Trigonal ZnIrBr6 from first principles

ZnIrBr6 was built from ZnIrF6 (R-3; itself a constructed crystal) by replacing F by Br, then rearranging the Zn and Ir atoms into a pattern of space group P-3.

Structure relaxed by r2SCAN in the program VASP. Also run on that structure: the hybrid HSE06 (VASP). Relaxed separately: PBEsol (VASP) and the machine-learned potential PET-OMAD-S.

Computing times, on virtual CPUs of a shared Intel Xeon server
Method | k-points | One run
r2SCAN (VASP) | 6×6×2 | not given
r2SCAN (GPAW) | 6×6×2 | 45 min on 8 CPUs
PBEsol (VASP) | 6×6×2 | not given
HSE06 (VASP) | 6×6×2 | not given
PET-OMAD-S | n/a | under 1 s on 1 CPU
One run is the wall time to compute the 24-atom cell from scratch, at fixed geometry with those k-points, plus any analysis of its bands, orbitals and charges, which differs between methods. HSE06 (VASP) takes its exact exchange from every second k-point along each axis.

An atom moved by 3.0 Å as the cell relaxed, so its bonds may not be those that it was built with. The formation energy's elemental references include the Br2 molecule. HSE06 tends to make a metal's bands too wide and its moments too large, so a GGA is often nearer to measurement. The density of states is a broadened average over interpolated bands, and can be 20% or more from the value at the Fermi level itself.

{"space_group": "P-3 (No. 147)", "abc_angstrom": [6.394, 6.394, 18.036], "angles": [90, 90, 120], "sites": [["Br", "6g", 0.0103, 0.6409, 0.2709], ["Br", "6g", 0.3322, 0.0058, 0.4236], ["Br", "6g", 0.3334, 0.0008, 0.083], ["Zn", "2d", 0.3333, 0.6667, 0.0006], ["Ir", "1b", 0, 0, 0.5], ["Ir", "2d", 0.3333, 0.6667, 0.348], ["Zn", "1a", 0, 0, 0]]}

At 0 K, PET-OMAD-S finds no imaginary vibration at the zone centre.

Formation energy (eV/atom): r2SCAN gives −0.620, PBEsol gives −0.543, PET-OMAD-S gives −0.524
Volume per atom (Å³): r2SCAN gives 26.61, PBEsol gives 25.55, PET-OMAD-S gives 25.50
Bulk modulus (GPa): PET-OMAD-S gives 13
Density of states within 0.4 eV of E_F (states/eV per atom): r2SCAN gives 0.67, HSE06 gives 0.32, PBEsol gives 0.64

It has no band gap in r2SCAN, and the states at the Fermi level are mainly Br p and Ir d. It has none in HSE06 either.